Relaxed structures: C2/m Ni3Sn4(100) on R-3m As(0001)

4 cells of Ni3Sn4(100) on 7 of As(0001), with [01-1] along [10-10]; the film is strained by +3.3% and −1.0% in the plane and −0.8% along its normal. The learned potential PET-MAD placed the film on the substrate, for up to three pairs of terminations. DFT then relaxed up to 6 Å on each side of the interface, with the rest of the substrate held and the rest of the film rigid, and the same atoms of each slab alone.

The interface (56 As, 24 Ni and 32 Sn atoms), relaxed in r2SCAN+rVV10:
112
Lattice="0 6.5218 0 -13.1787 -3.2609 0 0 0 38.4" pbc="T T F"
As -13.174 -3.258 6.98
As -11.291 0.003 6.98
As -7.526 0.003 6.98
As -3.76 0.003 6.98
As -9.409 3.264 6.98
As -5.643 3.264 6.98
As -1.878 3.264 6.98
As -11.292 -2.171 8.274
As -13.175 1.09 8.274
As -9.409 1.09 8.274
As -5.644 1.09 8.274
As -1.879 1.09 8.274
As -7.527 4.351 8.274
As -3.761 4.351 8.274
As -9.413 -1.087 10.572
As -5.647 -1.087 10.572
As -11.295 2.174 10.572
As -7.53 2.174 10.572
As -3.765 2.174 10.572
As 0.001 2.174 10.572
As -1.882 5.435 10.572
As -11.296 0 11.851
As -7.531 0 11.851
As -3.765 0 11.851
As 0 0 11.851
As -9.413 3.261 11.851
As -5.648 3.261 11.851
As -1.883 3.261 11.851
As -11.296 -2.174 14.143
As -9.413 1.087 14.143
As -5.648 1.087 14.143
As -1.883 1.087 14.143
As -7.531 4.348 14.143
As -3.765 4.348 14.143
As 0 4.348 14.143
As -13.176 -1.085 15.432
As -5.654 -1.094 15.425
As -11.294 2.179 15.42
As -7.528 2.176 15.428
As -3.769 2.185 15.427
As -1.895 5.44 15.423
As -9.437 -1.08 15.467
As -1.795 3.242 17.445
As -0.136 -0.029 17.577
As -11.316 0.003 17.715
As -3.867 0.116 17.844
As -9.412 3.301 17.847
As -7.495 0.017 18.343
As -5.603 3.199 18.804
As -11.444 -2.218 18.855
As -1.896 1.19 18.871
As -3.383 4.465 18.879
As -0.235 4.404 19.031
As -9.626 1.131 19.181
As -7.829 4.314 19.546
As -5.434 0.235 19.943
Ni -8.254 -0.163 20.701
Ni -1.938 4.678 20.72
Ni -5.157 2.287 20.86
Ni -11.795 -2.356 21.024
Sn -0.957 0.364 21.637
Sn -10.735 -0.288 21.718
Sn -7.584 2.182 21.689
Sn -4.342 4.58 21.701
Sn -10.635 2.701 22.63
Sn -0.768 3.462 22.607
Sn -4.014 1.112 22.744
Sn -7.352 -1.327 22.793
Ni -8.976 0.64 23.344
Ni -5.737 3.121 23.346
Ni -2.449 5.531 23.267
Ni -12.316 -1.816 23.392
Ni -11.603 0.634 24.018
Ni -1.708 1.417 24.015
Ni -8.319 3.077 24.05
Ni -5 -0.979 24.075
Sn -9.97 -1.467 24.599
Sn -6.638 1.023 24.602
Sn -3.331 3.455 24.593
Sn -0.093 5.833 24.562
Sn -13.064 -0.881 25.717
Sn -3.156 -0.058 25.719
Sn -9.768 1.572 25.708
Sn -6.444 4.006 25.749
Ni -5.656 -0.181 26.567
Ni -12.245 1.449 26.567
Ni -2.361 2.264 26.567
Ni -8.95 3.895 26.567
Sn -11.433 -2.763 27.43
Sn -8.138 -0.317 27.43
Sn -4.843 2.128 27.43
Sn -1.549 4.574 27.43
Sn -11.276 0.312 28.606
Sn -1.392 1.127 28.606
Sn -7.982 2.757 28.606
Sn -4.687 5.203 28.606
Ni -9.632 -1.766 29.024
Ni -6.337 0.68 29.024
Ni -12.927 2.31 29.024
Ni -3.043 3.126 29.024
Ni -12.235 -1.787 29.766
Ni -8.94 0.658 29.766
Ni -5.646 3.104 29.766
Ni -2.351 5.55 29.766
Sn -7.273 -1.415 30.531
Sn -3.978 1.031 30.531
Sn -10.568 2.662 30.531
Sn -0.684 3.477 30.531
Sn -10.309 -0.906 31.454
Sn -0.425 -0.091 31.454
Sn -7.014 1.54 31.454
Sn -3.719 3.985 31.454

The strained slab of C2/m Ni3Sn4(100) alone (24 Ni and 32 Sn atoms), relaxed in r2SCAN+rVV10:
56
Lattice="0 6.5218 0 -13.1787 -3.2609 0 0 0 24" pbc="T T F"
Ni -11.842 -2.425 6.8
Ni -8.548 0.019 6.8
Ni -5.254 2.465 6.801
Ni -1.96 4.911 6.801
Sn -10.943 -0.2 7.374
Sn -1.058 0.614 7.374
Sn -7.649 2.245 7.374
Sn -4.355 4.691 7.374
Sn -7.335 -1.36 8.413
Sn -4.04 1.086 8.412
Sn -10.63 2.716 8.412
Sn -0.746 3.531 8.412
Ni -12.317 -1.77 9.167
Ni -9.022 0.676 9.167
Ni -5.727 3.122 9.167
Ni -2.432 5.567 9.166
Ni -5.015 -0.983 9.785
Ni -11.605 0.647 9.784
Ni -1.721 1.462 9.784
Ni -8.31 3.093 9.784
Sn -9.958 -1.446 10.314
Sn -6.663 1 10.314
Sn -3.368 3.445 10.314
Sn -0.074 5.891 10.314
Sn -13.066 -0.851 11.492
Sn -3.182 -0.036 11.492
Sn -9.771 1.594 11.492
Sn -6.477 4.04 11.492
Ni -5.67 -0.154 12.306
Ni -12.259 1.477 12.306
Ni -2.375 2.292 12.306
Ni -8.964 3.923 12.306
Sn -11.447 -2.735 13.169
Sn -8.152 -0.29 13.169
Sn -4.858 2.156 13.169
Sn -1.563 4.602 13.169
Sn -11.29 0.34 14.345
Sn -1.406 1.155 14.345
Sn -7.996 2.785 14.345
Sn -4.701 5.231 14.345
Ni -9.646 -1.738 14.763
Ni -6.352 0.708 14.763
Ni -12.941 2.338 14.763
Ni -3.057 3.153 14.763
Ni -12.249 -1.76 15.505
Ni -8.955 0.686 15.505
Ni -5.66 3.132 15.505
Ni -2.365 5.577 15.505
Sn -7.287 -1.387 16.27
Sn -3.993 1.059 16.27
Sn -10.582 2.689 16.27
Sn -0.698 3.505 16.27
Sn -10.323 -0.878 17.192
Sn -0.439 -0.063 17.192
Sn -7.028 1.567 17.192
Sn -3.733 4.013 17.192

The interface (56 As, 24 Ni and 32 Sn atoms), relaxed in r2SCAN+rVV10:
112
Lattice="0 6.5218 0 -13.1787 -3.2609 0 0 0 38.4" pbc="T T F"
As -13.174 -3.258 6.764
As -11.291 0.003 6.764
As -7.526 0.003 6.764
As -3.76 0.003 6.764
As -9.409 3.264 6.764
As -5.643 3.264 6.764
As -1.878 3.264 6.764
As -11.292 -2.171 8.058
As -13.175 1.09 8.058
As -9.409 1.09 8.058
As -5.644 1.09 8.058
As -1.879 1.09 8.058
As -7.527 4.351 8.058
As -3.761 4.351 8.058
As -9.413 -1.087 10.356
As -5.647 -1.087 10.356
As -11.295 2.174 10.356
As -7.53 2.174 10.356
As -3.765 2.174 10.356
As 0.001 2.174 10.356
As -1.882 5.435 10.356
As -11.296 0 11.636
As -7.531 0 11.636
As -3.765 0 11.636
As 0 0 11.636
As -9.413 3.261 11.636
As -5.648 3.261 11.636
As -1.883 3.261 11.636
As -11.296 -2.174 13.927
As -9.413 1.087 13.927
As -5.648 1.087 13.927
As -1.883 1.087 13.927
As -7.531 4.348 13.927
As -3.765 4.348 13.927
As 0 4.348 13.927
As -9.426 -1.103 15.208
As -5.648 -1.087 15.218
As -11.299 2.175 15.22
As -7.526 2.181 15.209
As -0.004 2.176 15.208
As -1.878 5.456 15.211
As -3.802 2.191 15.277
As -5.789 3.104 17.451
As -1.685 3.459 17.565
As -8.233 0.284 17.883
As -3.871 -0.168 17.978
As -11.298 0.249 18.284
As -10.216 3.524 18.304
As -1.063 1.183 18.363
As -0.001 5.015 18.535
As -5.989 0.982 18.655
As -3.87 4.008 18.696
As -8.172 -1.887 19.089
As -12.048 -1.68 19.64
As -9.579 1.441 19.714
As -2.784 0.727 20.115
Sn -13.058 2.346 21.226
Sn -6.318 1.188 21.336
Sn -3.217 3.442 21.305
Sn -9.469 -1.4 21.416
Ni -12.028 -1.73 21.899
Ni -8.848 0.98 21.916
Ni -2.275 5.829 21.928
Ni -5.54 3.376 22.272
Sn -4.774 -0.772 22.809
Sn -11.328 0.706 22.8
Sn -1.355 1.59 22.815
Sn -8.032 3.23 22.914
Sn -11.152 -2.757 24.014
Sn -7.889 -0.248 23.998
Sn -1.264 4.642 23.985
Sn -4.497 2.186 24.123
Ni -12.796 -0.695 24.449
Ni -2.9 0.145 24.44
Ni -9.536 1.758 24.458
Ni -6.22 4.265 24.537
Ni -5.513 0.102 25.298
Ni -12.092 1.674 25.283
Ni -2.166 2.537 25.297
Ni -8.812 4.16 25.329
Sn -10.466 -0.339 25.788
Sn -0.573 0.474 25.788
Sn -7.184 2.137 25.812
Sn -3.837 4.612 25.803
Sn -6.953 -1.404 26.978
Sn -3.659 1.042 26.978
Sn -10.248 2.672 26.978
Sn -0.364 3.487 26.978
Ni -9.443 -1.521 27.777
Ni -6.148 0.924 27.777
Ni -12.738 2.555 27.777
Ni -2.853 3.37 27.777
Sn -11.932 -1.645 28.585
Sn -8.637 0.8 28.585
Sn -5.342 3.246 28.585
Sn -2.048 5.692 28.585
Sn -5.218 -0.158 29.928
Sn -11.807 1.472 29.928
Sn -1.923 2.287 29.928
Sn -8.513 3.918 29.928
Ni -10.167 -0.604 30.186
Ni -0.283 0.211 30.186
Ni -6.872 1.842 30.186
Ni -3.578 4.287 30.186
Ni -12.76 -0.659 30.842
Ni -2.876 0.156 30.842
Ni -9.466 1.787 30.842
Ni -6.171 4.232 30.842
Sn -11.155 -2.593 31.618
Sn -7.86 -0.148 31.618
Sn -4.565 2.298 31.618
Sn -1.27 4.744 31.618

The strained slab of C2/m Ni3Sn4(100) alone (24 Ni and 32 Sn atoms), relaxed in r2SCAN+rVV10:
56
Lattice="0 6.5218 0 -13.1787 -3.2609 0 0 0 24" pbc="T T F"
Sn -9.796 -1.304 6.806
Sn -6.502 1.141 6.806
Sn -13.091 2.772 6.806
Sn -3.207 3.587 6.806
Ni -12.164 -1.559 7.711
Ni -8.87 0.886 7.711
Ni -5.575 3.332 7.711
Ni -2.28 5.777 7.711
Sn -4.841 -0.754 8.357
Sn -11.43 0.876 8.357
Sn -1.546 1.692 8.357
Sn -8.135 3.322 8.357
Sn -11.138 -2.723 9.606
Sn -7.843 -0.277 9.606
Sn -4.548 2.168 9.606
Sn -1.254 4.614 9.606
Ni -12.828 -0.668 10.045
Ni -2.944 0.147 10.045
Ni -9.534 1.777 10.045
Ni -6.239 4.223 10.045
Ni -5.497 0.064 10.895
Ni -12.086 1.695 10.895
Ni -2.202 2.51 10.895
Ni -8.791 4.141 10.895
Sn -10.468 -0.318 11.356
Sn -0.584 0.497 11.356
Sn -7.173 2.127 11.356
Sn -3.879 4.573 11.356
Sn -6.963 -1.405 12.547
Sn -3.668 1.04 12.547
Sn -10.258 2.671 12.547
Sn -0.374 3.486 12.547
Ni -9.453 -1.523 13.346
Ni -6.158 0.923 13.346
Ni -12.747 2.553 13.346
Ni -2.863 3.369 13.346
Sn -11.941 -1.647 14.155
Sn -8.647 0.799 14.155
Sn -5.352 3.245 14.155
Sn -2.057 5.69 14.155
Sn -5.228 -0.16 15.497
Sn -11.817 1.471 15.497
Sn -1.933 2.286 15.497
Sn -8.522 3.916 15.497
Ni -10.177 -0.605 15.755
Ni -0.292 0.21 15.755
Ni -6.882 1.841 15.755
Ni -3.587 4.286 15.755
Ni -12.77 -0.66 16.411
Ni -2.886 0.155 16.411
Ni -9.475 1.785 16.411
Ni -6.181 4.231 16.411
Sn -11.164 -2.595 17.187
Sn -7.869 -0.149 17.187
Sn -4.575 2.297 17.187
Sn -1.28 4.742 17.187

The interface (56 As, 24 Ni and 32 Sn atoms), relaxed in r2SCAN+rVV10:
112
Lattice="0 6.5218 0 -13.1787 -3.2609 0 0 0 38.4" pbc="T T F"
As -13.174 -3.258 6.904
As -11.291 0.003 6.904
As -7.526 0.003 6.904
As -3.76 0.003 6.904
As -9.409 3.264 6.904
As -5.643 3.264 6.904
As -1.878 3.264 6.904
As -11.292 -2.171 8.198
As -13.175 1.09 8.198
As -9.409 1.09 8.198
As -5.644 1.09 8.198
As -1.879 1.09 8.198
As -7.527 4.351 8.198
As -3.761 4.351 8.198
As -9.413 -1.087 10.496
As -5.647 -1.087 10.496
As -11.295 2.174 10.496
As -7.53 2.174 10.496
As -3.765 2.174 10.496
As 0.001 2.174 10.496
As -1.882 5.435 10.496
As -11.296 0 11.776
As -7.531 0 11.776
As -3.765 0 11.776
As 0 0 11.776
As -9.413 3.261 11.776
As -5.648 3.261 11.776
As -1.883 3.261 11.776
As -11.296 -2.174 14.068
As -9.413 1.087 14.068
As -5.648 1.087 14.068
As -1.883 1.087 14.068
As -7.531 4.348 14.068
As -3.765 4.348 14.068
As 0 4.348 14.068
As -7.536 2.172 15.344
As -3.772 2.176 15.339
As -1.881 5.439 15.346
As -13.174 -1.086 15.351
As -9.426 -1.087 15.355
As -5.655 -1.091 15.354
As -11.304 2.191 15.367
As -1.969 3.229 17.511
As -11.217 -0.034 17.557
As -3.767 0.084 17.599
As -0.177 0.014 17.651
As -5.644 3.375 17.699
As -7.582 -0.044 17.81
As -9.232 3.128 18.043
As -11.328 -2.226 18.708
As -0.054 4.287 18.697
As -5.677 1.109 18.877
As -3.721 4.418 18.873
As -2.097 1.265 19.148
As -9.443 0.879 19.296
As -7.286 4.426 19.322
Sn -4.562 -0.08 21.271
Sn -7.712 2.245 21.286
Sn -1.151 3.988 21.262
Sn -11.153 -1.794 21.36
Ni -2.735 1.812 21.381
Ni -9.511 0.202 21.574
Ni -6.248 4.374 21.552
Ni -12.776 2.653 21.995
Ni -8.83 4.312 22.55
Ni -12.115 0.238 22.63
Ni -5.514 1.91 22.648
Ni -2.253 5.944 22.559
Sn -3.888 3.855 22.734
Sn -7.213 -0.188 22.881
Sn -0.637 1.481 22.887
Sn -10.425 2.238 22.857
Sn -10.293 -0.744 24.199
Sn -3.704 0.871 24.174
Sn -7.02 3.363 24.173
Sn -0.436 4.945 24.241
Ni -6.23 0.979 24.949
Ni -2.938 5.02 24.919
Ni -12.826 -0.669 24.979
Ni -9.518 3.416 24.962
Sn -8.705 1.097 25.792
Sn -2.137 2.707 25.79
Sn -11.993 3.543 25.802
Sn -5.41 5.175 25.782
Sn -8.52 -1.928 26.962
Sn -1.931 -0.298 26.962
Sn -11.815 0.518 26.962
Sn -5.226 2.148 26.962
Ni -6.895 0.112 27.464
Ni -0.306 1.742 27.464
Ni -10.19 2.558 27.464
Ni -3.601 4.188 27.464
Ni -9.462 0.175 28.225
Ni -2.872 1.806 28.225
Ni -12.756 2.621 28.225
Ni -6.167 4.251 28.225
Sn -11.134 -1.872 28.76
Sn -4.545 -0.241 28.76
Sn -7.839 2.204 28.76
Sn -1.25 3.835 28.76
Sn -7.573 -0.732 29.971
Sn -0.983 0.898 29.971
Sn -10.867 1.713 29.971
Sn -4.278 3.344 29.971
Ni -10.1 -0.68 30.622
Ni -3.51 0.951 30.622
Ni -6.805 3.396 30.622
Ni -0.216 5.027 30.622
Sn -12.46 -0.425 31.51
Sn -5.871 1.205 31.51
Sn -9.166 3.651 31.51
Sn -2.576 5.281 31.51

The strained slab of C2/m Ni3Sn4(100) alone (24 Ni and 32 Sn atoms), relaxed in r2SCAN+rVV10:
56
Lattice="0 6.5218 0 -13.1787 -3.2609 0 0 0 24" pbc="T T F"
Sn -11.127 -1.761 6.908
Sn -4.538 -0.13 6.908
Sn -7.833 2.316 6.908
Sn -1.243 3.946 6.908
Ni -9.537 0.178 7.598
Ni -2.948 1.809 7.598
Ni -12.832 2.624 7.598
Ni -6.242 4.255 7.598
Ni -12.135 0.237 8.244
Ni -5.546 1.867 8.244
Ni -8.84 4.313 8.244
Ni -2.251 5.943 8.244
Sn -7.2 -0.153 8.509
Sn -0.611 1.477 8.509
Sn -10.495 2.292 8.509
Sn -3.906 3.923 8.509
Sn -10.343 -0.776 9.876
Sn -3.754 0.855 9.876
Sn -7.049 3.3 9.876
Sn -0.459 4.931 9.876
Ni -12.838 -0.671 10.633
Ni -6.249 0.959 10.633
Ni -9.543 3.405 10.633
Ni -2.954 5.035 10.633
Sn -8.74 1.074 11.463
Sn -2.15 2.705 11.463
Sn -12.034 3.52 11.463
Sn -5.445 5.15 11.463
Sn -8.544 -1.938 12.637
Sn -1.955 -0.308 12.637
Sn -11.839 0.508 12.637
Sn -5.249 2.138 12.637
Ni -6.919 0.102 13.14
Ni -0.33 1.732 13.14
Ni -10.214 2.548 13.14
Ni -3.624 4.178 13.14
Ni -9.485 0.165 13.901
Ni -2.896 1.796 13.901
Ni -12.78 2.611 13.901
Ni -6.191 4.241 13.901
Sn -11.158 -1.882 14.436
Sn -4.568 -0.252 14.436
Sn -7.863 2.194 14.436
Sn -1.274 3.825 14.436
Sn -7.596 -0.743 15.647
Sn -1.007 0.888 15.647
Sn -10.891 1.703 15.647
Sn -4.302 3.333 15.647
Ni -10.123 -0.69 16.298
Ni -3.534 0.94 16.298
Ni -6.829 3.386 16.298
Ni -0.24 5.016 16.298
Sn -12.484 -0.435 17.186
Sn -5.895 1.195 17.186
Sn -9.189 3.641 17.186
Sn -2.6 5.271 17.186
